Relaxed crystal structures

MnO(OH) (P21/c), relaxed in r2SCAN:
{"group": "P2_1/c", "cell": {"a": 5.314, "b": 5.285, "c": 5.297, "beta": 114.58}, "sites": [["Mn", "4e", 0.7641, 0.0145, 0.7556], ["O", "4e", 0.3755, 0.123, 0.6278], ["O", "4e", 0.8779, 0.1268, 0.1211], ["H", "4e", 0.2822, 0.0274, 0.7295]]}

MnH2 (P42/mnm), relaxed in r2SCAN:
{"group": "P4_2/mnm", "cell": {"a": 4.031, "c": 2.741}, "sites": [["Mn", "2a", 0, 0, 0], ["H", "4f", 0.3091, 0.3091, 0]]}

MnH2 (P41212), relaxed in r2SCAN:
{"group": "P4_12_12", "cell": {"a": 3.539, "c": 9.459}, "sites": [["Mn", "4a", 0.2734, 0.2734, 0], ["H", "8b", 0.2256, 0.2723, 0.199]]}

MnHF (Pmn21), relaxed in r2SCAN:
{"group": "Pmn2_1", "cell": {"a": 3.094, "b": 4.683, "c": 4.611}, "sites": [["Mn", "2a", 0, 0.2894, 0], ["H", "2a", 0, 0.5435, 0.3276], ["F", "2a", 0, 0.9488, 0.7095]]}

MnO(OH) (Pc), relaxed in r2SCAN:
{"group": "Pn", "cell": {"a": 4.863, "b": 4.365, "c": 3.109, "beta": 96.72}, "sites": [["Mn", "2a", 0, 0.2265, 0], ["O", "2a", 0.3405, 0.4817, 0.0504], ["O", "2a", 0.6563, 0.0174, 0.9666], ["H", "2a", 0.4764, 0.308, 0.0304]]}

Mn3HF5 (Pmn21), relaxed in r2SCAN:
{"group": "Pmn2_1", "cell": {"a": 9.694, "b": 4.819, "c": 4.803}, "sites": [["Mn", "2a", 0, 0.2736, 0.022], ["Mn", "4b", 0.3412, 0.2556, 0.9847], ["H", "2a", 0, 0.5652, 0.3063], ["F", "4b", 0.3335, 0.5458, 0.3051], ["F", "2a", 0, 0.9619, 0.7023], ["F", "4b", 0.3304, 0.9376, 0.6956]]}

CsMnHO (Ima2), relaxed in r2SCAN:
{"group": "Ima2", "cell": {"a": 5.742, "b": 8.556, "c": 6.159}, "sites": [["Cs", "4b", 0.25, 0.6267, 0.08], ["Mn", "4b", 0.25, 0.1334, 0.0934], ["O", "4b", 0.25, 0.1963, 0.3916], ["H", "4a", 0, 0, 0.0342]]}

CsMnF4 (Pbam), relaxed in r2SCAN:
{"group": "Pbam", "cell": {"a": 5.576, "b": 5.652, "c": 6.362}, "sites": [["Cs", "2a", 0, 0, 0], ["Mn", "2d", 0, 0.5, 0.5], ["F", "4f", 0, 0.5, 0.2121], ["F", "4h", 0.2292, 0.1959, 0.5]]}
